Relaxed structures from a DFT study of these cases:
- Si on Ti's site in Al3Ti (I4/mmm)
- Si on Al's site in Al3Ti (I4/mmm)

They can include metastable forms and reference structures, such as a clean host or a free molecule. Learned potentials proposed many of the starting structures, and made any amorphous part.

A periodic cell (Al192SiTi63), relaxed in r2SCAN:
256
Lattice="0 0 17.1116 0 15.3065 8.5558 -15.3065 0 8.5558" pbc="T T T"
Si 0 0 0
Al -1.98 0 2.129
Al 0 1.98 2.129
Al 0 0 4.238
Ti -1.902 1.902 4.239
Al -7.653 0 4.278
Al -3.837 0 4.276
Al -3.825 3.825 4.279
Al 0 3.837 4.276
Al 0 7.653 4.278
Al -9.564 0 6.418
Al -5.74 0 6.415
Al -1.91 0 6.405
Al -7.651 1.915 6.417
Al -3.824 1.908 6.41
Al 0 1.91 6.405
Al -5.737 3.826 6.415
Al -1.908 3.824 6.41
Al -3.826 5.737 6.415
Al 0 5.74 6.415
Al -1.915 7.651 6.417
Al 0 9.564 6.418
Ti -11.456 0 8.556
Ti -7.646 0 8.556
Ti -3.822 0 8.556
Ti 0 0 8.556
Al -13.381 1.926 8.556
Al -9.557 1.92 8.556
Al -5.736 1.913 8.556
Al -1.909 1.909 8.556
Ti -11.464 3.842 8.556
Ti -7.648 3.829 8.556
Ti -3.82 3.82 8.556
Ti 0 3.822 8.556
Al -9.56 5.746 8.556
Al -5.736 5.736 8.556
Al -1.913 5.736 8.556
Ti -3.829 7.648 8.556
Ti 0 7.646 8.556
Ti -7.653 7.653 8.556
Al -5.746 9.56 8.556
Al -1.92 9.557 8.556
Ti -3.842 11.464 8.556
Ti 0 11.456 8.556
Al -1.926 13.381 8.556
Al -13.326 0 10.685
Al -9.564 0 10.693
Al -5.74 0 10.696
Al -1.91 0 10.706
Al -11.462 1.931 10.683
Al -7.651 1.915 10.695
Al -3.824 1.908 10.701
Al 0 1.91 10.706
Al -13.376 3.844 10.683
Al -9.557 3.834 10.695
Al -5.737 3.826 10.697
Al -1.908 3.824 10.701
Al -11.472 5.75 10.695
Al -7.651 5.742 10.695
Al -3.826 5.737 10.697
Al 0 5.74 10.696
Al -9.565 7.656 10.695
Al -5.742 7.651 10.695
Al -1.915 7.651 10.695
Al -7.656 9.565 10.695
Al -3.834 9.557 10.695
Al 0 9.564 10.693
Al -5.75 11.472 10.695
Al -1.931 11.462 10.683
Al 0 13.326 10.685
Al -3.844 13.376 10.683
Al -11.469 0 12.832
Al -7.653 0 12.834
Al -3.837 0 12.836
Ti -13.405 1.902 12.795
Ti -9.561 1.917 12.833
Ti -5.746 1.917 12.834
Al -11.482 3.825 12.835
Al -7.653 3.83 12.834
Al -3.825 3.825 12.833
Al 0 3.837 12.836
Ti -13.39 5.746 12.833
Ti -9.566 5.74 12.835
Ti -5.74 5.74 12.833
Ti -1.917 5.746 12.834
Al -11.477 7.653 12.834
Al -7.653 7.653 12.834
Al -3.83 7.653 12.834
Al 0 7.653 12.834
Ti -13.39 9.561 12.834
Ti -9.566 9.566 12.833
Ti -5.74 9.566 12.835
Ti -1.917 9.561 12.833
Al -7.653 11.477 12.834
Al -3.825 11.482 12.835
Al 0 11.469 12.832
Ti -9.561 13.39 12.834
Ti -5.746 13.39 12.833
Ti -1.902 13.405 12.795
Al 0 0 12.873
Ti -1.902 1.902 12.873
Al -13.397 0 14.961
Al -9.566 0 14.971
Al -5.743 0 14.974
Al -1.98 0 14.983
Al -11.483 1.908 14.966
Al -7.656 1.915 14.973
Al -3.844 1.931 14.984
Al 0 1.98 14.983
Al -13.398 3.824 14.966
Al -9.569 3.826 14.971
Al -5.75 3.834 14.972
Al -1.931 3.844 14.984
Al -11.481 5.737 14.971
Al -7.656 5.742 14.972
Al -3.834 5.75 14.972
Al 0 5.743 14.974
Al -13.392 7.651 14.973
Al -9.565 7.651 14.972
Al -5.742 7.656 14.972
Al -1.915 7.656 14.973
Al -11.472 9.557 14.972
Al -7.651 9.565 14.972
Al -3.826 9.569 14.971
Al 0 9.566 14.971
Al -13.376 11.462 14.984
Al -9.557 11.472 14.972
Al -5.737 11.481 14.971
Al -1.908 11.483 14.966
Al -11.462 13.376 14.984
Al -7.651 13.392 14.973
Al -3.824 13.398 14.966
Al 0 13.397 14.961
Ti -11.484 0 17.112
Ti -7.66 0 17.112
Ti -3.85 0 17.112
Al -13.397 1.909 17.112
Al -9.571 1.913 17.112
Al -5.75 1.92 17.112
Al -1.926 1.926 17.112
Ti -11.486 3.82 17.112
Ti -7.659 3.829 17.112
Ti -3.842 3.842 17.112
Ti 0 3.85 17.112
Al -13.394 5.736 17.112
Al -9.57 5.736 17.112
Al -5.746 5.746 17.112
Al -1.92 5.75 17.112
Ti -11.478 7.648 17.112
Ti -7.653 7.653 17.112
Ti -3.829 7.659 17.112
Ti 0 7.66 17.112
Al -13.387 9.557 17.112
Al -9.56 9.56 17.112
Al -5.736 9.57 17.112
Al -1.913 9.571 17.112
Ti -11.464 11.464 17.112
Ti -7.648 11.478 17.112
Ti -3.82 11.486 17.112
Ti 0 11.484 17.112
Al -13.381 13.381 17.112
Al -9.557 13.387 17.112
Al -5.736 13.394 17.112
Al -1.909 13.397 17.112
Al -5.743 0 19.249
Al -3.844 1.931 19.239
Al -1.931 3.844 19.239
Al 0 5.743 19.249
Al -13.376 11.462 19.239
Al -11.462 13.376 19.239
Al -13.397 0 19.262
Al -9.566 0 19.252
Al -11.483 1.908 19.257
Al -7.656 1.915 19.251
Al -13.398 3.824 19.257
Al -9.569 3.826 19.253
Al -5.75 3.834 19.251
Al -11.481 5.737 19.253
Al -7.656 5.742 19.251
Al -3.834 5.75 19.251
Al -13.392 7.651 19.251
Al -9.565 7.651 19.251
Al -5.742 7.656 19.251
Al -1.915 7.656 19.251
Al -11.472 9.557 19.251
Al -7.651 9.565 19.251
Al -3.826 9.569 19.253
Al 0 9.566 19.252
Al -9.557 11.472 19.251
Al -5.737 11.481 19.253
Al -1.908 11.483 19.257
Al -7.651 13.392 19.251
Al -3.824 13.398 19.257
Al 0 13.397 19.262
Al -11.469 0 21.391
Ti -13.405 1.902 21.429
Ti -9.561 1.917 21.39
Ti -5.746 1.917 21.389
Al -11.482 3.825 21.388
Al -7.653 3.83 21.39
Ti -13.39 5.746 21.39
Ti -9.566 5.74 21.389
Ti -5.74 5.74 21.39
Ti -1.917 5.746 21.389
Al -11.477 7.653 21.39
Al -7.653 7.653 21.39
Al -3.83 7.653 21.39
Ti -13.39 9.561 21.389
Ti -9.566 9.566 21.39
Ti -5.74 9.566 21.389
Ti -1.917 9.561 21.39
Al -11.482 11.482 21.391
Al -7.653 11.477 21.39
Al -3.825 11.482 21.388
Al 0 11.469 21.391
Ti -13.405 13.405 21.35
Ti -9.561 13.39 21.389
Ti -5.746 13.39 21.39
Ti -1.902 13.405 21.429
Al -13.326 0 23.539
Al -11.462 1.931 23.54
Al -13.376 3.844 23.54
Al -9.557 3.834 23.528
Al -11.472 5.75 23.528
Al -7.651 5.742 23.528
Al -13.392 7.656 23.528
Al -9.565 7.656 23.528
Al -5.742 7.651 23.528
Al -11.481 9.569 23.526
Al -7.656 9.565 23.528
Al -3.834 9.557 23.528
Al -13.398 11.483 23.522
Al -9.569 11.481 23.526
Al -5.75 11.472 23.528
Al -1.931 11.462 23.54
Al 0 13.326 23.539
Al -11.483 13.398 23.522
Al -7.656 13.392 23.528
Al -3.844 13.376 23.54
Al -13.387 5.75 25.667
Ti -11.478 7.659 25.667
Al -13.394 9.571 25.667
Al -9.57 9.57 25.667
Ti -11.486 11.486 25.667
Ti -7.659 11.478 25.667
Al -13.397 13.397 25.667
Al -9.571 13.394 25.667
Al -5.75 13.387 25.667
Al -13.392 7.656 27.806
Al -11.481 9.569 27.808
Al -13.398 11.483 27.813
Al -9.569 11.481 27.808
Al -11.483 13.398 27.813
Al -7.656 13.392 27.806
Al -11.482 11.482 29.944
Ti -13.405 13.405 29.984

A periodic cell (Al191SiTi64), relaxed in r2SCAN:
256
Lattice="0 0 17.1116 0 15.3065 8.5558 -15.3065 0 8.5558" pbc="T T T"
Al -0.006 1.906 2.14
Al -7.653 0 4.279
Al -3.827 0.001 4.291
Al 0.001 0.001 4.291
Ti -5.738 1.911 4.276
Ti -1.913 1.914 4.281
Al -3.827 3.826 4.279
Al 0 3.826 4.279
Ti -1.913 5.74 4.278
Al 0 7.653 4.277
Al -9.567 0 6.417
Al -5.741 0.001 6.418
Al -1.913 0.001 6.421
Al -7.654 1.914 6.417
Al -3.827 1.915 6.418
Al 0.001 1.915 6.418
Al -5.74 3.827 6.417
Al -1.913 3.827 6.417
Al -3.827 5.741 6.417
Al 0 5.741 6.417
Al -1.913 7.656 6.418
Al -0.006 9.573 6.416
Ti -7.653 0 8.556
Ti -3.827 0.001 8.556
Ti 0.001 0.001 8.556
Al -13.414 1.892 8.556
Al -9.569 1.912 8.556
Al -5.741 1.914 8.556
Al -1.913 1.914 8.556
Ti -11.487 3.82 8.556
Ti -7.653 3.827 8.556
Ti -3.827 3.827 8.556
Ti 0 3.827 8.556
Al -9.567 5.74 8.556
Al -5.739 5.742 8.556
Al -1.913 5.741 8.556
Ti -7.646 7.66 8.556
Ti -3.825 7.655 8.556
Ti -0.002 7.655 8.556
Al -5.719 9.588 8.556
Al -1.913 9.566 8.556
Ti -3.761 11.546 8.556
Ti -0.066 11.546 8.556
Si -1.913 13.393 8.556
Ti -0.066 15.241 8.556
Al -9.567 0 10.694
Al -5.741 0.001 10.693
Al -1.913 0.001 10.691
Al -11.485 1.909 10.692
Al -7.654 1.914 10.695
Al -3.827 1.915 10.693
Al 0.001 1.915 10.693
Al -13.397 3.822 10.692
Al -9.567 3.826 10.694
Al -5.74 3.827 10.695
Al -1.913 3.827 10.694
Al -11.481 5.739 10.694
Al -7.652 5.741 10.694
Al -3.827 5.741 10.694
Al 0 5.741 10.694
Al -9.566 7.654 10.694
Al -5.736 7.658 10.692
Al -1.913 7.656 10.694
Al -7.648 9.57 10.692
Al -3.821 9.573 10.696
Al -0.006 9.573 10.696
Al -5.733 11.485 10.696
Al -1.913 11.487 10.72
Al -3.82 13.393 10.72
Al -0.007 13.393 10.72
Al -1.913 15.3 10.72
Al -11.48 0 12.835
Al -7.653 0 12.832
Al -3.827 0.001 12.821
Al 0.001 0.001 12.821
Ti -13.395 1.911 12.832
Ti -9.567 1.912 12.834
Ti -5.738 1.911 12.836
Ti -1.913 1.914 12.831
Al -11.481 3.825 12.833
Al -7.652 3.825 12.835
Al -3.827 3.826 12.832
Al 0 3.826 12.832
Ti -13.394 5.74 12.834
Ti -9.567 5.74 12.834
Ti -5.739 5.74 12.834
Ti -1.913 5.74 12.834
Al -11.481 7.654 12.835
Al -7.652 7.654 12.833
Al -3.827 7.653 12.835
Al 0 7.653 12.835
Ti -13.395 9.569 12.836
Ti -9.567 9.567 12.834
Ti -5.738 9.569 12.832
Ti -1.913 9.566 12.837
Al -11.48 11.48 12.832
Al -7.653 11.48 12.835
Al -3.827 11.479 12.847
Al 0.001 11.479 12.847
Ti -9.567 13.393 12.834
Ti -5.74 13.393 12.837
Ti -1.913 13.393 12.846
Al -13.392 0.001 14.974
Al -9.566 0 14.973
Al -11.479 1.914 14.973
Al -7.648 1.909 14.975
Al -3.821 1.906 14.972
Al -0.006 1.906 14.972
Al -13.393 3.827 14.973
Al -9.566 3.826 14.974
Al -5.736 3.822 14.975
Al -1.913 3.824 14.974
Al -11.481 5.741 14.974
Al -7.652 5.739 14.974
Al -3.827 5.739 14.973
Al 0 5.739 14.973
Al -13.397 7.658 14.975
Al -9.567 7.654 14.974
Al -5.74 7.653 14.973
Al -1.913 7.653 14.973
Al -11.485 9.57 14.975
Al -7.654 9.566 14.973
Al -3.827 9.565 14.974
Al 0.001 9.565 14.974
Al -13.4 11.485 14.972
Al -9.567 11.48 14.973
Al -5.741 11.479 14.974
Al -1.913 11.479 14.977
Al -11.483 13.393 14.974
Al -7.654 13.393 14.973
Al -3.828 13.393 14.977
Al 0.001 13.393 14.977
Ti -11.48 0 17.112
Al -13.392 1.914 17.112
Al -9.564 1.912 17.112
Al -5.719 1.892 17.112
Al -1.913 1.914 17.112
Ti -11.48 3.827 17.112
Ti -7.646 3.82 17.112
Ti -3.825 3.824 17.112
Ti -0.002 3.824 17.112
Al -13.395 5.742 17.112
Al -9.567 5.74 17.112
Al -5.739 5.738 17.112
Al -1.913 5.739 17.112
Ti -11.487 7.66 17.112
Ti -7.653 7.653 17.112
Ti -3.827 7.653 17.112
Ti 0 7.653 17.112
Al -13.414 9.588 17.112
Al -9.569 9.568 17.112
Al -5.741 9.566 17.112
Al -1.913 9.566 17.112
Ti -11.482 11.482 17.112
Ti -7.653 11.48 17.112
Ti -3.827 11.479 17.112
Ti 0.001 11.479 17.112
Al -13.392 13.393 17.112
Al -9.567 13.393 17.112
Al -5.741 13.393 17.112
Al -1.913 13.393 17.112
Ti -11.482 15.304 17.112
Al -13.392 0.001 19.249
Al -7.648 1.909 19.248
Al -9.566 3.826 19.25
Al -5.736 3.822 19.248
Al -1.913 3.824 19.25
Al -11.481 5.741 19.25
Al -7.652 5.739 19.25
Al -13.397 7.658 19.248
Al -9.567 7.654 19.25
Al -11.485 9.57 19.248
Al -3.827 9.565 19.249
Al 0.001 9.565 19.249
Al -5.741 11.479 19.249
Al -1.913 11.479 19.246
Al -11.483 13.393 19.25
Al -3.828 13.393 19.246
Al 0.001 13.393 19.246
Al -9.566 0 19.25
Al -11.479 1.914 19.25
Al -3.821 1.906 19.252
Al -13.393 3.827 19.25
Al -3.827 5.739 19.25
Al 0 5.739 19.25
Al -5.74 7.653 19.25
Al -1.913 7.653 19.25
Al -7.654 9.566 19.25
Al -13.4 11.485 19.252
Al -9.567 11.48 19.25
Al -7.654 13.393 19.25
Al -13.4 15.301 19.252
Al -11.48 0 21.388
Ti -13.395 1.911 21.391
Ti -9.567 1.912 21.39
Al -11.481 3.825 21.391
Al -7.652 3.825 21.388
Ti -13.394 5.74 21.39
Ti -9.567 5.74 21.39
Ti -5.739 5.74 21.39
Al -11.481 7.654 21.388
Al -7.652 7.654 21.391
Al -3.827 7.653 21.388
Ti -13.395 9.569 21.388
Ti -9.567 9.567 21.39
Ti -5.738 9.569 21.391
Ti -1.913 9.566 21.387
Al -11.48 11.48 21.391
Al -7.653 11.48 21.388
Al -3.827 11.479 21.376
Al 0.001 11.479 21.376
Ti -13.393 13.393 21.392
Ti -9.567 13.393 21.39
Ti -5.74 13.393 21.387
Ti -1.913 13.393 21.377
Al -11.485 1.909 23.531
Al -13.397 3.822 23.531
Al -9.567 3.826 23.529
Al -11.481 5.739 23.529
Al -7.652 5.741 23.529
Al -13.393 7.653 23.529
Al -9.566 7.654 23.529
Al -5.736 7.658 23.531
Al -11.479 9.566 23.529
Al -7.648 9.57 23.531
Al -3.821 9.573 23.528
Al -13.392 11.479 23.53
Al -9.566 11.48 23.529
Al -5.733 11.485 23.528
Al -1.913 11.487 23.503
Al -11.479 13.393 23.529
Al -7.651 13.393 23.529
Al -3.82 13.393 23.503
Al -0.007 13.393 23.503
Al -5.733 15.301 23.528
Al -1.913 15.3 23.503
Al -13.395 5.738 25.667
Ti -11.48 7.653 25.667
Al -13.392 9.566 25.667
Al -9.564 9.568 25.667
Ti -11.48 11.48 25.667
Ti -7.651 11.482 25.667
Al -13.392 13.393 25.667
Al -9.566 13.393 25.667
Al -5.741 13.393 25.667
Ti -3.761 15.241 25.667
Ti -7.651 15.304 25.667
Al -13.393 7.653 27.806
Al -11.479 9.566 27.806
Al -13.392 11.479 27.805
Al -9.566 11.48 27.806
Al -11.479 13.393 27.806
Al -7.651 13.393 27.805
Al -5.733 15.301 27.807
Ti -13.393 13.393 29.943
Al -13.4 15.301 32.083

A periodic cell (Al191SiTi64), relaxed in r2SCAN:
256
Lattice="0 0 17.1116 0 15.3065 8.5558 -15.3065 0 8.5558" pbc="T T T"
Al -1.913 0.001 2.14
Al 0.001 1.913 2.138
Al -7.652 -0.001 4.277
Al -3.827 -0.001 4.279
Al 0.001 -0.001 4.279
Ti -5.739 1.913 4.278
Ti -1.913 1.911 4.277
Al -3.826 3.826 4.278
Al 0 3.826 4.278
Ti -1.913 5.738 4.278
Al -9.566 0 6.417
Al -5.74 0 6.417
Al -1.913 -0.001 6.417
Al -7.653 1.913 6.417
Al -3.827 1.913 6.417
Al 0 1.913 6.417
Al -5.74 3.826 6.417
Al -1.913 3.826 6.417
Al -3.827 5.741 6.416
Al 0 5.741 6.416
Al -1.913 7.647 6.418
Al -0.018 9.585 6.417
Ti -0.036 11.48 8.526
Ti -7.653 -0.001 8.556
Ti -3.825 -0.001 8.558
Ti -0.001 -0.001 8.558
Al -13.394 1.912 8.555
Al -9.568 1.912 8.556
Al -5.739 1.912 8.557
Al -1.913 1.913 8.556
Ti -11.48 3.827 8.556
Ti -7.653 3.826 8.556
Ti -3.826 3.826 8.556
Ti -0.001 3.826 8.556
Al -9.566 5.741 8.556
Al -5.739 5.741 8.555
Al -1.913 5.741 8.556
Ti -7.65 7.656 8.555
Ti -3.826 7.659 8.552
Ti 0 7.659 8.552
Al -1.913 9.55 8.59
Al -1.913 13.41 8.59
Ti 0 15.301 8.552
Al -13.394 -0.001 10.692
Al -9.567 -0.001 10.695
Al -5.739 -0.001 10.697
Al -11.481 1.913 10.694
Al -7.653 1.912 10.695
Al -3.825 1.911 10.697
Al -0.001 1.911 10.697
Al -13.394 3.827 10.695
Al -9.567 3.827 10.695
Al -5.739 3.826 10.695
Al -1.913 3.827 10.695
Al -11.48 5.741 10.695
Al -7.652 5.74 10.694
Al -3.827 5.74 10.693
Al 0.001 5.74 10.693
Al -9.566 7.654 10.695
Al -5.739 7.654 10.692
Al -1.913 7.652 10.696
Al -7.651 9.568 10.693
Al -3.83 9.568 10.696
Al -5.738 11.48 10.691
Al -1.913 11.48 10.692
Al -3.83 13.392 10.696
Al -11.481 -0.001 12.833
Al -7.652 -0.001 12.835
Ti -13.394 1.913 12.833
Ti -9.567 1.913 12.834
Ti -5.737 1.91 12.834
Ti -1.913 1.915 12.834
Al -11.481 3.828 12.834
Al -7.652 3.826 12.834
Al -3.826 3.827 12.834
Al 0 3.827 12.834
Ti -13.396 5.743 12.834
Ti -9.566 5.741 12.834
Ti -5.739 5.74 12.833
Ti -1.913 5.742 12.833
Al -11.481 7.654 12.835
Al -7.652 7.654 12.833
Al -3.827 7.654 12.835
Al 0.001 7.654 12.835
Ti -13.399 9.567 12.838
Ti -9.566 9.567 12.834
Ti -5.739 9.568 12.832
Ti -1.913 9.568 12.831
Al -11.481 11.48 12.834
Al -7.653 11.48 12.834
Al -3.827 11.48 12.834
Al 0 11.48 12.834
Ti -9.566 13.393 12.834
Ti -5.739 13.392 12.832
Ti -1.913 13.391 12.831
Al -13.393 0 14.973
Al -9.567 0 14.973
Al -1.913 0.006 14.973
Al -11.48 1.913 14.973
Al -7.651 1.911 14.973
Al -3.827 1.912 14.972
Al 0 1.912 14.972
Al -13.393 3.826 14.973
Al -9.567 3.827 14.973
Al -5.74 3.827 14.973
Al -1.913 3.827 14.973
Al -11.482 5.742 14.973
Al -7.653 5.74 14.973
Al -3.827 5.74 14.973
Al 0 5.74 14.973
Al -13.397 7.657 14.973
Al -9.566 7.653 14.973
Al -5.74 7.653 14.973
Al -1.913 7.654 14.973
Al -11.481 9.567 14.973
Al -7.653 9.567 14.972
Al -3.826 9.567 14.973
Al 0 9.567 14.973
Al -13.387 11.48 14.972
Al -9.566 11.48 14.972
Al -5.739 11.48 14.972
Al -1.913 11.48 14.973
Al -11.481 13.393 14.973
Al -7.653 13.393 14.972
Al -3.826 13.393 14.973
Al 0 13.393 14.973
Ti -11.48 -0.001 17.112
Al -13.394 1.912 17.113
Al -9.566 1.912 17.111
Al -5.739 1.912 17.111
Al -1.913 1.912 17.112
Ti -11.48 3.826 17.112
Ti -7.653 3.827 17.112
Ti -3.826 3.827 17.112
Ti -0.001 3.827 17.112
Al -13.394 5.741 17.111
Al -9.568 5.741 17.111
Al -5.739 5.741 17.113
Al -1.913 5.74 17.112
Ti -11.483 7.656 17.111
Ti -7.653 7.654 17.112
Ti -3.825 7.654 17.113
Ti -0.001 7.654 17.113
Al -13.4 9.576 17.108
Al -9.566 9.567 17.112
Al -5.739 9.566 17.11
Al -1.913 9.566 17.111
Ti -11.478 11.48 17.111
Ti -7.651 11.48 17.113
Ti -3.825 11.48 17.114
Ti -0.002 11.48 17.114
Al -13.4 13.384 17.108
Al -9.566 13.393 17.112
Al -5.739 13.394 17.11
Al -1.913 13.393 17.111
Ti -11.483 15.303 17.111
Al -5.739 -0.001 19.248
Al -7.652 1.913 19.25
Al -3.827 1.913 19.249
Al -11.481 5.74 19.25
Al -13.394 7.654 19.248
Al -11.482 9.568 19.249
Al -3.825 9.563 19.25
Al -0.001 9.563 19.25
Al -13.395 11.48 19.247
Al -5.741 11.48 19.249
Al -11.482 13.392 19.249
Al -3.825 13.396 19.25
Al -0.001 13.396 19.25
Al -13.394 -0.001 19.253
Al -9.566 -0.001 19.251
Al -11.48 1.912 19.251
Al -13.394 3.826 19.251
Al -9.567 3.827 19.251
Al -5.739 3.827 19.251
Al -1.913 3.826 19.251
Al -7.653 5.741 19.251
Al -3.825 5.742 19.253
Al -0.001 5.742 19.253
Al -9.567 7.654 19.251
Al -5.739 7.654 19.253
Al -1.913 7.655 19.255
Al -15.303 9.568 19.251
Al -7.653 9.566 19.252
Al -9.566 11.48 19.251
Al -1.913 11.48 19.253
Al -15.303 13.392 19.251
Al -7.653 13.394 19.252
Al -1.913 15.305 19.255
Al -11.481 -0.001 21.391
Ti -13.396 1.91 21.39
Ti -9.566 1.913 21.39
Al -11.481 3.826 21.39
Al -7.652 3.828 21.39
Ti -13.394 5.74 21.389
Ti -9.567 5.741 21.39
Ti -5.737 5.743 21.39
Al -11.481 7.654 21.389
Al -7.652 7.654 21.391
Al -3.817 7.66 21.393
Al -0.009 7.66 21.393
Ti -13.394 9.568 21.388
Ti -9.567 9.567 21.39
Ti -5.734 9.567 21.394
Ti -1.913 9.603 21.419
Al -11.48 11.48 21.39
Al -7.652 11.48 21.389
Al -3.844 11.48 21.355
Ti -13.394 13.392 21.388
Ti -9.567 13.393 21.39
Ti -5.734 13.393 21.394
Ti -1.913 13.357 21.419
Al -3.817 15.299 21.393
Al -0.009 15.299 21.393
Al -11.482 1.911 23.528
Al -13.393 3.827 23.529
Al -9.567 3.827 23.528
Al -11.48 5.74 23.528
Al -7.651 5.742 23.528
Al -13.393 7.653 23.528
Al -9.567 7.653 23.528
Al -5.736 7.657 23.528
Al -11.48 9.567 23.528
Al -7.652 9.567 23.529
Al -3.808 9.585 23.528
Al -13.394 11.48 23.528
Al -9.567 11.48 23.528
Al -5.746 11.48 23.528
Si -1.913 11.48 23.528
Al -11.48 13.393 23.528
Al -7.652 13.393 23.529
Al -3.808 13.375 23.528
Al -0.018 13.375 23.528
Al -5.736 15.303 23.528
Ti -3.791 11.48 25.638
Al -13.394 5.741 25.668
Ti -11.48 7.654 25.668
Al -13.394 9.566 25.666
Al -9.567 9.567 25.668
Al -5.733 9.576 25.664
Ti -11.482 11.48 25.669
Ti -7.655 11.48 25.667
Al -13.394 13.394 25.666
Al -9.567 13.393 25.668
Al -5.733 13.384 25.664
Ti -7.65 15.303 25.667
Ti -3.826 15.301 25.663
Al -13.394 7.654 27.809
Al -11.48 9.566 27.808
Al -13.392 11.48 27.805
Al -9.567 11.48 27.806
Al -11.48 13.394 27.808
Al -7.651 13.392 27.804
Al -15.29 11.48 29.911
Ti -13.399 13.393 29.949
Al -13.397 15.303 32.084
